Relaxed structures: Fm-3m PbS(100) on P21/c NdSe2(100)

2 cells of PbS(100) on 1 of NdSe2(100), with [011] along [010]; the film is strained by −0.1% and −0.5% in the plane and +0.3% along its normal. The learned potential PET-MAD placed the film on the substrate, for up to three pairs of terminations. DFT then relaxed up to 6 Å on each side of the interface, with the rest of the substrate held and the rest of the film rigid, and the same atoms of each slab alone.

The interface (12 Nd, 16 Pb, 16 S and 24 Se atoms), relaxed in r2SCAN+rVV10:
68
Lattice="4.1841 0 0 0 8.4023 0 0 0 60.48" pbc="T T F"
Se 1.005 3.106 6.758
Se 1.088 7.308 6.761
Nd 3.012 1.033 7.634
Nd 3.265 5.233 7.636
Se 0.762 0.947 9.972
Se 2.856 3.174 10.004
Se 1.33 5.15 9.973
Se 3.421 7.375 10.003
Nd 0.924 3.096 12.37
Nd 1.168 7.298 12.37
Se 3.11 1.014 13.163
Se 3.167 5.215 13.163
Se 1.018 3.115 15.402
Se 1.075 7.316 15.402
Nd 3.016 1.033 16.195
Nd 3.26 5.234 16.195
Se 0.757 0.962 18.507
Se 2.849 3.186 18.544
Se 1.335 5.163 18.507
Se 3.427 7.387 18.544
Nd 0.924 3.114 20.857
Nd 1.168 7.315 20.857
Se 3.11 1.032 21.65
Se 3.167 5.233 21.65
Se 1.018 3.133 23.888
Se 1.075 7.334 23.888
Nd 3.016 1.051 24.681
Nd 3.26 5.252 24.681
Se 0.769 0.978 26.987
Se 2.823 3.205 27.027
Se 1.323 5.178 26.988
Se 3.454 7.406 27.028
Nd 0.953 3.142 29.381
Nd 1.142 7.343 29.38
Se 3.111 1.059 29.986
Se 3.168 5.26 29.986
S 1.044 3.156 32.433
S 1.051 7.357 32.433
Pb 3.119 1.035 32.808
Pb 3.14 5.236 32.808
Pb 1.031 3.128 35.805
Pb 1.033 7.329 35.805
S 3.116 1.018 35.89
S 3.118 5.219 35.89
Pb 3.12 1.019 38.737
S 1.028 3.12 38.737
Pb 3.12 5.221 38.737
S 1.028 7.321 38.737
S 3.12 1.019 41.719
Pb 1.028 3.12 41.719
S 3.12 5.221 41.719
Pb 1.028 7.321 41.719
Pb 3.12 1.019 44.7
S 1.028 3.12 44.7
Pb 3.12 5.221 44.7
S 1.028 7.321 44.7
S 3.12 1.019 47.681
Pb 1.028 3.12 47.681
S 3.12 5.221 47.681
Pb 1.028 7.321 47.681
Pb 3.121 1.018 50.792
S 1.032 3.117 50.833
Pb 3.121 5.219 50.792
S 1.032 7.319 50.833
S 3.127 1.021 53.565
Pb 1.034 3.117 53.617
S 3.127 5.222 53.565
Pb 1.034 7.318 53.617

The slab of P21/c NdSe2(100) alone (12 Nd and 24 Se atoms), relaxed in r2SCAN+rVV10:
36
Lattice="4.1841 0 0 0 8.4023 0 0 0 38.4" pbc="T T F"
Se 1.005 3.106 7.434
Se 1.088 7.308 7.437
Nd 3.012 1.033 8.31
Nd 3.265 5.233 8.312
Se 0.762 0.947 10.649
Se 1.33 5.15 10.649
Se 2.856 3.174 10.68
Se 3.421 7.375 10.679
Nd 0.924 3.096 13.046
Nd 1.168 7.298 13.046
Se 3.11 1.014 13.839
Se 3.167 5.215 13.839
Se 1.018 3.115 16.078
Se 1.075 7.316 16.078
Nd 3.016 1.033 16.871
Nd 3.26 5.234 16.871
Se 0.757 0.962 19.183
Se 2.849 3.186 19.221
Se 1.335 5.163 19.183
Se 3.427 7.387 19.221
Nd 0.924 3.114 21.533
Nd 1.168 7.315 21.533
Se 3.11 1.032 22.326
Se 3.167 5.233 22.326
Se 1.018 3.133 24.565
Se 1.075 7.334 24.565
Nd 3.016 1.051 25.358
Nd 3.26 5.252 25.358
Se 0.762 0.981 27.666
Se 2.83 3.203 27.707
Se 1.331 5.182 27.666
Se 3.447 7.404 27.707
Nd 0.89 3.111 29.988
Nd 1.203 7.312 29.988
Se 3.078 1.057 30.895
Se 3.198 5.258 30.895

The strained slab of Fm-3m PbS(100) alone (16 Pb and 16 S atoms), relaxed in r2SCAN+rVV10:
32
Lattice="4.1841 0 0 0 8.4023 0 0 0 34.56" pbc="T T F"
Pb 3.121 1 6.873
S 1.031 3.111 6.921
Pb 3.121 5.202 6.873
S 1.032 7.312 6.921
S 3.124 1.008 9.651
Pb 1.029 3.109 9.696
S 3.124 5.209 9.651
Pb 1.029 7.31 9.696
Pb 3.118 1.008 12.807
S 1.026 3.108 12.807
Pb 3.118 5.209 12.807
S 1.026 7.309 12.807
S 3.118 1.008 15.789
Pb 1.026 3.108 15.789
S 3.118 5.209 15.789
Pb 1.026 7.309 15.789
Pb 3.118 1.008 18.77
S 1.026 3.108 18.77
Pb 3.118 5.209 18.77
S 1.026 7.309 18.77
S 3.118 1.008 21.751
Pb 1.026 3.108 21.751
S 3.118 5.209 21.751
Pb 1.026 7.309 21.751
Pb 3.119 1.006 24.862
S 1.03 3.106 24.904
Pb 3.119 5.208 24.862
S 1.03 7.307 24.904
S 3.125 1.009 27.635
S 3.125 5.21 27.635
Pb 1.032 3.105 27.687
Pb 1.032 7.306 27.687
